Relaxed surfaces of PtRuAl2 (P21)

Miller indices refer to the conventional cell with roughly a = 4.8 Å, b = 4.8 Å, c = 4.8 Å, beta = 90.0°. A slab's termination, or an adsorbate's site, needn't be the most stable one. Unless it was free, the lattice is the bulk crystal's, which may come from another functional.

A (100) slab (12 Al, 6 Pt and 6 Ru atoms), relaxed in r2SCAN:
24
Lattice="4.8473 0 0 0 4.8378 0 0 0 27.5238" pbc="T T F"
Al 1.962 3.22 7.347
Pt 4.42 4.11 7.383
Al 4.437 1.668 8.067
Ru 1.965 0.768 8.264
Ru 2.985 3.079 9.647
Al 0.54 4.084 9.678
Al 2.888 0.72 10.576
Pt 0.538 1.736 10.651
Pt 4.396 4.149 12.044
Al 2.049 3.157 12.109
Al 4.43 1.644 13.031
Ru 1.965 0.691 13.08
Ru 3.011 3.11 14.444
Al 0.546 4.063 14.493
Al 2.927 0.739 15.415
Pt 0.58 1.73 15.48
Al 2.088 3.139 16.948
Pt 4.438 4.155 16.873
Al 4.435 1.666 17.846
Ru 1.991 0.66 17.877
Ru 3.011 3.187 19.26
Al 0.539 4.087 19.456
Pt 0.556 1.691 20.141
Al 3.014 0.801 20.176

A (010) slab (12 Al, 6 Pt and 6 Ru atoms), relaxed in r2SCAN with the first 8 atoms held:
24
Lattice="4.828 0 0 -0.0431 4.8471 0 0 0 27.5545" pbc="T T F"
Pt 4.1 4.347 12.048
Al 1.684 0.477 12.137
Al 4.034 2.003 13.04
Ru 1.697 2.945 13.088
Pt 0.685 0.5 14.467
Al 3.1 4.371 14.556
Ru 3.088 1.902 15.507
Al 0.751 2.844 15.459
Al 1.651 0.407 7.361
Pt 3.99 4.35 7.385
Al 3.986 1.94 8.067
Ru 1.624 2.828 8.254
Pt 0.667 0.546 9.722
Al 3.062 4.344 9.704
Al 0.759 2.878 10.615
Ru 3.095 1.896 10.664
Pt 4.123 4.352 16.876
Al 1.707 0.472 16.986
Al 4.145 1.979 17.837
Ru 1.759 2.94 17.898
Pt 0.745 0.463 19.32
Al 3.171 4.397 19.474
Ru 3.026 1.998 20.081
Al 0.552 2.881 20.192

A (001) slab (12 Al, 6 Pt and 6 Ru atoms), relaxed in r2SCAN with the first 8 atoms held:
24
Lattice="4.828 0 0 0 4.8378 0 0 0 27.559" pbc="T T F"
Ru 1.784 4.138 12.057
Al 0.837 1.671 12.158
Al 4.12 4.09 12.999
Ru 3.174 1.719 13.1
Pt 0.772 0.679 14.503
Al 1.771 3.187 14.526
Al 3.23 0.768 15.479
Pt 4.229 3.098 15.502
Al 0.716 1.722 7.355
Ru 1.792 4.13 7.419
Al 4.203 4.013 8.073
Ru 3.123 1.659 8.194
Pt 0.695 0.688 9.702
Al 1.73 3.166 9.682
Al 3.163 0.765 10.602
Pt 4.16 3.091 10.666
Ru 1.829 4.131 16.92
Al 0.833 1.654 17.007
Al 4.199 4.151 17.841
Ru 3.169 1.752 17.887
Pt 0.926 0.753 19.365
Al 1.814 3.222 19.464
Al 3.339 0.736 20.203
Pt 4.225 3.193 20.177

A (021) slab (20 Al, 10 Pt and 10 Ru atoms), relaxed in r2SCAN with the first 11 atoms held:
40
Lattice="4.828 0 0 -0.0861 10.8342 0 0 0 23.7543" pbc="T T F"
Al 3.1 8.574 10.051
Ru 1.74 2.306 11.539
Al 0.751 7.611 11.541
Pt 0.685 5.071 11.7
Al 1.641 10.507 11.79
Al 4.077 1.442 11.917
Ru 3.088 6.79 12.005
Pt 4.1 9.594 12.146
Al 3.144 4.237 12.216
Al 0.794 3.274 13.706
Ru 1.697 8.803 13.703
Ru 1.735 0.095 7.341
Al 0.747 5.373 7.329
Pt 0.778 2.883 7.482
Al 1.702 8.409 7.478
Al 3.988 10.083 7.531
Ru 3.168 4.714 7.722
Al 3.212 2.118 7.756
Pt 4.134 7.449 7.87
Ru 1.694 6.661 9.334
Al 0.793 1.14 9.378
Al 1.709 3.974 9.598
Pt 0.645 9.43 9.572
Ru 3.134 0.299 9.837
Al 4.021 5.781 9.778
Pt 4.13 3.092 10.028
Pt 0.762 0.716 13.835
Al 1.668 6.136 13.933
Ru 3.113 2.442 14.144
Al 4.062 7.942 14.103
Pt 4.124 5.246 14.299
Al 3.123 10.721 14.366
Ru 1.735 4.441 15.84
Pt 0.764 7.213 15.985
Al 0.646 9.778 15.952
Al 1.638 1.922 16.159
Ru 3.05 8.959 16.173
Al 4.11 3.574 16.257
Pt 4.128 0.995 16.385
Al 3.192 6.419 16.449
